Relaxed crystal structures

TaCo2Ir (P4/mmm), relaxed in r2SCAN:
{"group": "P4/mmm", "cell": {"a": 3.754, "c": 3.692}, "sites": [["Ta", "1a", 0, 0, 0], ["Ir", "1c", 0.5, 0.5, 0], ["Co", "2e", 0, 0.5, 0.5]]}

TaCo2Os (P4/mmm), relaxed in r2SCAN:
{"group": "P4/mmm", "cell": {"a": 3.787, "c": 3.695}, "sites": [["Ta", "1a", 0, 0, 0], ["Os", "1c", 0.5, 0.5, 0], ["Co", "2e", 0, 0.5, 0.5]]}

TaCo2Ir (I4/mmm), relaxed in r2SCAN:
{"group": "I4/mmm", "cell": {"a": 3.791, "c": 7.408}, "sites": [["Ta", "2a", 0, 0, 0], ["Ir", "2b", 0, 0, 0.5], ["Co", "4d", 0, 0.5, 0.25]]}

TaCo3Ir (Cmmm), relaxed in r2SCAN:
{"group": "Cmmm", "cell": {"a": 3.727, "b": 18.275, "c": 3.728}, "sites": [["Ta", "4i", 0, 0.1002, 0], ["Ir", "4j", 0, 0.3976, 0.5], ["Co", "2b", 0.5, 0, 0], ["Co", "2d", 0, 0, 0.5], ["Co", "4j", 0, 0.2084, 0.5], ["Co", "4i", 0, 0.2914, 0]]}

Ta2MnCo3Ir2 (Fmmm), relaxed in r2SCAN:
{"group": "Fmmm", "cell": {"a": 7.246, "b": 7.778, "c": 7.638}, "sites": [["Mn", "4a", 0, 0, 0], ["Co", "4b", 0, 0, 0.5], ["Co", "8e", 0.25, 0.25, 0], ["Ta", "8c", 0, 0.25, 0.25], ["Ir", "8d", 0.25, 0, 0.25]]}

Ta2MnCo4Ir (P4/mmm), relaxed in PBE:
{"group": "P4/mmm", "cell": {"a": 3.748, "c": 7.294}, "sites": [["Ta", "1a", 0, 0, 0], ["Ta", "1b", 0, 0, 0.5], ["Ir", "1c", 0.5, 0.5, 0], ["Mn", "1d", 0.5, 0.5, 0.5], ["Co", "4i", 0, 0.5, 0.2562]]}

Ta2Co3Ir (P-3m1), relaxed in PBE:
{"group": "P-3m1", "cell": {"a": 4.249, "c": 5.188}, "sites": [["Ir", "1a", 0, 0, 0], ["Co", "1b", 0, 0, 0.5], ["Co", "2d", "1/3", "2/3", 0.2529], ["Ta", "2d", "1/3", "2/3", 0.7426]]}

Ta2Co4RhIr (P4/mmm), relaxed in r2SCAN:
{"group": "P4/mmm", "cell": {"a": 3.739, "c": 7.419}, "sites": [["Ta", "1a", 0, 0, 0], ["Ta", "1b", 0, 0, 0.5], ["Ir", "1c", 0.5, 0.5, 0], ["Rh", "1d", 0.5, 0.5, 0.5], ["Co", "4i", 0, 0.5, 0.2504]]}
